Relaxed structures: Fm-3m YH2(110) on I4/mmm Ba2ZrO4(110)

6 cells of YH2(110) on 3 of Ba2ZrO4(110), with [1-10] along [1-1-1]; the film is strained by +4.3% and −0.1% in the plane and −1.2% along its normal. The learned potential PET-MAD placed the film on the substrate, for up to three pairs of terminations. DFT then relaxed up to 6 Å on each side of the interface, with the rest of the substrate held and the rest of the film rigid, and the same atoms of each slab alone.

The interface (42 Ba, 84 H, 84 O, 42 Y and 21 Zr atoms), relaxed in r2SCAN+rVV10:
273
Lattice="2.9569 6.7154 0 -14.7843 6.7154 0 0 0 46.08" pbc="T T F"
O -10.798 6.72 6.643
O -4.885 6.72 6.643
O 1.029 6.72 6.643
O 0.184 2.02 7.676
Ba -3.084 2.055 7.723
O -8.686 4.699 7.664
Ba -6.04 4.666 7.719
O -2.772 4.699 7.664
Ba -0.126 4.666 7.719
Zr -9.147 6.717 7.685
Zr -3.233 6.717 7.685
Zr 2.681 6.717 7.685
O -8.687 8.736 7.676
O -2.773 8.736 7.676
Ba -11.955 8.771 7.723
Ba -6.041 8.771 7.723
O -11.643 11.415 7.664
Ba -8.997 11.381 7.719
O -13.174 6.716 9.064
O -7.26 6.716 9.064
O -1.346 6.716 9.064
O -10.19 6.713 9.361
O -4.276 6.713 9.361
O 1.638 6.713 9.361
O -2.953 2.127 10.629
O -5.917 4.588 10.628
O -0.003 4.588 10.628
Zr -11.856 6.715 10.636
Zr -5.942 6.715 10.636
Zr -0.029 6.715 10.636
O -11.823 8.842 10.629
O -5.91 8.842 10.629
O -8.873 11.304 10.628
Ba 0.011 1.976 10.681
Ba -8.855 4.741 10.682
Ba -2.942 4.741 10.682
Ba -8.86 8.691 10.681
Ba -2.946 8.691 10.681
Ba -11.812 11.457 10.682
O -13.306 6.715 12.145
O -10.349 6.715 12.145
O -7.392 6.715 12.145
O -4.435 6.715 12.145
O -1.478 6.715 12.145
O 1.478 6.715 12.145
Zr 0 0 13.624
Ba -2.957 1.982 13.624
O 0 2.119 13.624
O -8.871 4.597 13.624
O -2.957 4.597 13.624
Ba -5.914 4.733 13.624
Ba 0 4.733 13.624
Zr -8.871 6.715 13.624
Zr -2.957 6.715 13.624
Ba -11.827 8.698 13.624
Ba -5.914 8.698 13.624
O -8.871 8.834 13.624
O -2.957 8.834 13.624
O -11.827 11.312 13.624
Ba -8.871 11.448 13.624
O -13.306 6.715 15.102
O -10.349 6.715 15.102
O -7.392 6.715 15.102
O -4.435 6.715 15.102
O -1.478 6.715 15.102
O 1.478 6.715 15.102
Ba 0 1.982 16.581
O -2.957 2.119 16.581
O -5.914 4.597 16.581
O 0 4.597 16.581
Ba -8.871 4.733 16.581
Ba -2.957 4.733 16.581
Zr -11.827 6.715 16.581
Zr -5.914 6.715 16.581
Zr 0 6.715 16.581
Ba -8.871 8.698 16.581
Ba -2.957 8.698 16.581
O -11.827 8.834 16.581
O -5.914 8.834 16.581
O -8.871 11.312 16.581
Ba -11.827 11.448 16.581
O -13.306 6.715 18.059
O -10.349 6.715 18.059
O -7.392 6.715 18.059
O -4.435 6.715 18.059
O -1.478 6.715 18.059
O 1.478 6.715 18.059
Zr 0 0 19.538
Ba -2.957 1.982 19.538
O 0 2.119 19.538
O -8.871 4.597 19.538
O -2.957 4.597 19.538
Ba -5.914 4.733 19.538
Ba 0 4.733 19.538
Zr -8.871 6.715 19.538
Zr -2.957 6.715 19.538
Ba -11.827 8.698 19.538
Ba -5.914 8.698 19.538
O -8.871 8.834 19.538
O -2.957 8.834 19.538
O -11.827 11.312 19.538
Ba -8.871 11.448 19.538
O -13.306 6.715 21.016
O -10.349 6.715 21.016
O -7.392 6.715 21.016
O -4.435 6.715 21.016
O -1.478 6.715 21.016
O 1.478 6.715 21.016
O -2.976 2.196 22.251
Ba -2.918 8.75 22.338
O -5.974 8.843 22.273
Ba 0.063 2.071 22.431
Ba -8.841 4.684 22.419
Ba -8.841 8.646 22.371
O -11.842 8.805 22.364
Ba -11.856 11.416 22.406
Ba -2.916 4.763 22.464
Zr -11.81 6.728 22.532
Zr -0.003 6.855 22.515
O -8.895 11.296 22.485
O -5.873 4.664 22.561
O -0.042 4.712 22.601
Zr -5.91 6.806 22.568
O 1.694 6.859 23.723
O -10.124 6.758 23.82
O -4.205 6.979 23.841
O -13.018 6.686 24.209
O -7.247 6.835 24.2
O -1.265 7.06 24.193
O -8.532 4.402 25.112
O -11.839 11.359 25.13
O -2.617 4.76 25.197
Ba -9.302 10.957 25.236
Ba -5.957 4.544 25.309
Ba 0.086 4.765 25.347
Zr 2.896 6.739 25.266
O 0.256 2.103 25.372
Zr -3.005 6.744 25.429
Zr -9.075 6.333 25.454
Ba -2.881 2.239 25.928
Ba -11.955 8.468 25.981
Ba -6.045 8.626 25.999
O -9.023 8.282 26.228
O -2.793 8.722 26.173
O -10.761 5.767 26.417
O -4.697 6.38 26.487
O 1.373 6.798 26.548
H -3.911 3.602 28.213
H -6.315 4.585 28.227
H -8.714 6.032 28.172
H -2.448 6.824 28.202
H -9.674 10.464 28.207
H -1.436 2.434 28.329
H -13.767 8.07 28.294
H -7.229 9.487 28.269
H -0.009 5.578 28.43
H -11.163 7.271 28.437
H -4.869 8.149 28.415
Y -2.849 9.083 28.431
H -12.413 11.333 28.392
Y -10.741 5.035 28.487
Y -9.138 8.268 28.473
Y -4.462 5.868 28.559
Y 1.905 6.843 28.609
Y 0.508 3.476 28.734
Y -7.545 5.346 30.112
Y -10.995 10.91 30.128
Y -2.69 2.997 30.176
H -3.116 5.223 30.209
Y -1.209 6.38 30.164
Y -12.489 7.574 30.166
H -7.987 7.572 30.202
H -1.653 8.586 30.193
H -10.498 8.734 30.203
Y -6.067 8.723 30.178
H -4.115 9.821 30.155
H -6.524 10.959 30.161
H -9.069 12.095 30.214
H -11.444 13.096 30.245
H -0.759 4.151 30.3
H -5.65 6.486 30.26
H 0.709 7.521 30.287
H -12.934 9.755 30.31
H -1.436 2.498 32.039
H -3.865 3.621 32.023
H -6.361 4.751 32.001
H -8.76 5.884 32
Y -4.373 5.862 32.03
H 0.044 5.851 32.037
H -11.263 7.006 32.024
H -2.388 6.974 32.031
Y 2.046 6.983 32.032
Y -9.274 8.12 32.008
H -4.87 8.114 32.023
Y -2.89 9.229 32.003
H -7.298 9.255 32.025
H -9.788 10.366 32.015
H -12.22 11.457 32.025
Y -7.798 11.477 32.014
Y 0.563 3.627 32.072
H -13.714 8.097 32.051
Y -2.636 3.072 33.836
H -0.667 4.198 33.837
Y -7.564 5.31 33.836
H -3.126 5.304 33.836
H -5.595 6.437 33.837
Y -1.158 6.429 33.836
Y -12.492 7.548 33.836
H -8.054 7.543 33.836
H 0.811 7.556 33.837
H -10.523 8.675 33.837
Y -6.086 8.668 33.836
H -1.648 8.662 33.836
H -12.982 9.781 33.836
H -4.117 9.795 33.837
Y -11.014 10.906 33.836
H -6.576 10.9 33.836
H -9.045 12.033 33.837
H -11.504 13.139 33.836
H -1.422 2.517 35.645
H -3.852 3.633 35.645
Y 0.567 3.632 35.633
H -6.35 4.755 35.645
H -8.78 5.871 35.645
Y -4.361 5.871 35.633
H 0.056 5.874 35.645
H -11.278 6.994 35.645
H -2.374 6.99 35.645
Y 2.046 6.99 35.633
H -13.709 8.11 35.645
Y -9.289 8.109 35.633
H -4.872 8.113 35.645
H -7.302 9.229 35.645
Y -2.883 9.229 35.633
H -9.8 10.351 35.645
H -12.23 11.467 35.645
Y -7.811 11.467 35.633
Y -2.639 3.072 37.516
H -0.703 4.214 37.451
Y -7.567 5.311 37.516
H -3.096 5.289 37.45
Y -1.16 6.43 37.516
H -5.631 6.452 37.451
Y -12.495 7.549 37.516
H -8.024 7.527 37.45
H 0.775 7.571 37.451
H -1.618 8.646 37.45
H -10.56 8.691 37.451
Y -6.088 8.669 37.516
H -12.952 9.766 37.45
H -4.153 9.81 37.451
Y -11.016 10.907 37.516
H -6.546 10.885 37.45
H -9.081 12.049 37.451
H -11.474 13.123 37.45
Y 0.567 3.631 39.065
Y -4.361 5.869 39.065
Y 2.045 6.988 39.065
Y -9.29 8.108 39.065
Y -2.883 9.227 39.065
Y -7.811 11.465 39.065
H -1.323 2.468 39.4
H -3.953 3.682 39.394
H -6.251 4.706 39.4
H 0.155 5.826 39.4
H -8.881 5.921 39.394
H -11.179 6.945 39.4
H -2.474 7.04 39.394
H -4.773 8.064 39.4
H -13.809 8.159 39.394
H -7.402 9.278 39.394
H -9.701 10.303 39.4
H -12.33 11.517 39.394

The strained slab of Fm-3m YH2(110) alone (84 H and 42 Y atoms), relaxed in r2SCAN+rVV10:
126
Lattice="2.9569 6.7154 0 -14.7843 6.7154 0 0 0 25.6" pbc="T T F"
H -1.322 2.466 7.275
H -3.911 3.665 7.276
H -6.25 4.704 7.275
H 0.157 5.823 7.275
H -8.839 5.904 7.276
H -11.178 6.942 7.275
H -2.433 7.023 7.276
H -13.767 8.142 7.276
H -4.771 8.062 7.275
H -7.361 9.261 7.276
H -9.7 10.3 7.275
H -12.289 11.5 7.276
Y 0.587 3.624 7.562
Y -4.341 5.862 7.562
Y 2.066 6.982 7.562
Y -9.269 8.101 7.562
Y -2.862 9.22 7.562
Y -7.791 11.458 7.562
Y -2.616 3.065 9.133
Y -7.544 5.303 9.133
Y -1.137 6.422 9.133
Y -12.472 7.541 9.133
Y -6.066 8.661 9.133
Y -10.994 10.899 9.133
H -0.681 4.207 9.177
H -3.073 5.28 9.177
H -5.609 6.445 9.177
H -8.001 7.519 9.177
H 0.798 7.564 9.177
H -1.595 8.638 9.177
H -10.537 8.684 9.177
H -12.929 9.757 9.177
H -4.131 9.803 9.177
H -6.523 10.876 9.177
H -9.059 12.041 9.177
H -11.451 13.115 9.177
H -1.403 2.506 10.994
H -3.829 3.623 10.994
Y 0.588 3.623 10.997
H -6.331 4.745 10.994
H -8.757 5.861 10.995
Y -4.34 5.862 10.998
H 0.076 5.864 10.994
H -11.259 6.983 10.994
H -2.35 6.98 10.995
Y 2.066 6.981 10.997
H -13.685 8.1 10.995
Y -9.268 8.1 10.998
H -4.852 8.102 10.994
H -7.278 9.219 10.994
Y -2.862 9.219 10.998
H -9.78 10.341 10.994
H -12.206 11.457 10.994
Y -7.79 11.458 10.997
Y -2.615 3.063 12.801
H -0.646 4.19 12.802
Y -7.543 5.302 12.801
H -3.105 5.295 12.8
H -5.574 6.428 12.802
Y -1.136 6.421 12.801
Y -12.471 7.54 12.801
H -8.033 7.534 12.8
H 0.833 7.548 12.802
H -10.502 8.667 12.802
Y -6.065 8.659 12.801
H -1.626 8.653 12.8
H -12.961 9.773 12.8
H -4.096 9.786 12.802
Y -10.993 10.898 12.801
H -6.554 10.892 12.8
H -9.024 12.025 12.802
H -11.482 13.13 12.8
H -1.401 2.508 14.61
H -3.831 3.624 14.609
Y 0.589 3.624 14.597
H -6.329 4.747 14.61
H -8.759 5.863 14.609
Y -4.34 5.862 14.597
H 0.078 5.866 14.61
H -11.257 6.985 14.61
H -2.353 6.982 14.609
Y 2.067 6.982 14.597
H -13.687 8.101 14.609
Y -9.268 8.101 14.597
H -4.85 8.104 14.61
H -7.281 9.22 14.609
Y -2.861 9.22 14.597
H -9.778 10.343 14.61
H -12.209 11.459 14.609
Y -7.789 11.459 14.597
H -0.682 4.205 16.415
H -3.075 5.28 16.415
H -5.61 6.444 16.415
H -8.003 7.519 16.415
H 0.796 7.563 16.415
H -1.596 8.638 16.415
H -10.538 8.682 16.415
H -12.931 9.757 16.415
H -4.132 9.802 16.415
H -6.524 10.876 16.415
H -9.06 12.04 16.415
H -11.452 13.115 16.415
Y -2.617 3.064 16.481
Y -7.545 5.302 16.481
Y -1.139 6.422 16.481
Y -12.473 7.541 16.481
Y -6.067 8.66 16.481
Y -10.995 10.899 16.481
Y 0.588 3.622 18.029
Y -4.34 5.861 18.029
Y 2.067 6.98 18.029
Y -9.268 8.099 18.029
Y -2.862 9.218 18.029
Y -7.79 11.457 18.029
H -1.302 2.459 18.364
H -3.931 3.674 18.359
H -6.23 4.698 18.364
H 0.177 5.817 18.364
H -8.859 5.912 18.359
H -11.158 6.936 18.364
H -2.453 7.031 18.359
H -4.751 8.056 18.364
H -13.787 8.151 18.359
H -7.381 9.27 18.359
H -9.68 10.294 18.364
H -12.309 11.508 18.359
